Relaxed structures from a DFT study of the gas-phase reaction HfCp2Cl2 + HOSiH2OSiH2OH → Hf(OSiH2OSiH2OH)CpCl2 + CpH; second reactant: a molecular model of a pair of neighbouring silanols, surface modeled: silica

They can include metastable forms and fragments. Learned potentials proposed many of the starting structures.

The reactants' complex (10 C, 2 Cl, 16 H, 1 Hf, 3 O and 2 Si atoms, singlet), relaxed in ωB97X-D3(BJ):
34
pbc="F F F"
Hf 1.03 1.115 0.48
C 1.941 1.474 -1.83
H 2.389 2.44 -2.054
C 0.579 1.136 -1.985
H -0.209 1.782 -2.371
C 0.407 -0.207 -1.548
H -0.53 -0.761 -1.543
C 1.657 -0.686 -1.103
H 1.853 -1.683 -0.711
C 2.61 0.364 -1.256
H 3.673 0.313 -1.019
C 2.639 -0.225 1.814
H 3.459 -0.725 1.301
C 2.671 1.083 2.351
H 3.505 1.782 2.298
C 1.407 1.343 2.948
H 1.104 2.277 3.419
C 0.604 0.193 2.783
H -0.424 0.079 3.121
C 1.348 -0.772 2.058
H 0.988 -1.757 1.764
Cl 1.497 3.47 0.521
Cl -1.417 1.32 0.684
O -1.521 -1.908 0.861
H -1.584 -0.951 1.011
Si -2.727 -2.549 -0.055
H -2.358 -3.962 -0.273
H -4.039 -2.416 0.628
O -2.827 -1.792 -1.504
Si -3.656 -0.547 -2.185
H -4.888 -0.341 -1.38
H -3.96 -0.896 -3.587
O -2.749 0.815 -2.242
H -2.471 1.191 -1.394

An intermediate (10 C, 2 Cl, 16 H, 1 Hf, 3 O and 2 Si atoms, singlet), relaxed in ωB97X-D3(BJ):
34
pbc="F F F"
Hf 0.452 -0.507 1.17
C 1.782 0.328 -2.158
H 1.945 -0.714 -2.44
C 0.857 1.256 -2.834
H 0.218 0.998 -3.681
C 0.943 2.466 -2.241
H 0.383 3.362 -2.515
C 1.949 2.409 -1.127
H 2.787 3.11 -1.298
C 2.419 0.982 -1.16
H 3.184 0.571 -0.501
C -0.836 -2.446 2.076
H -0.836 -3.363 1.488
C 0.112 -2.1 3.069
H 0.971 -2.699 3.369
C -0.217 -0.809 3.555
H 0.338 -0.249 4.305
C -1.368 -0.358 2.863
H -1.852 0.61 2.986
C -1.751 -1.369 1.947
H -2.596 -1.32 1.259
Cl 2.137 -2.159 0.425
Cl 2.112 0.851 2.235
O -0.488 1.028 0.352
H 1.512 2.675 -0.15
Si -1.868 1.409 -0.385
H -1.812 2.716 -1.069
H -2.994 1.393 0.587
O -2.216 0.245 -1.512
Si -1.602 -1.199 -1.881
H -1.017 -1.252 -3.238
H -2.635 -2.245 -1.71
O -0.371 -1.508 -0.783
H 0.361 -2.11 -1.003
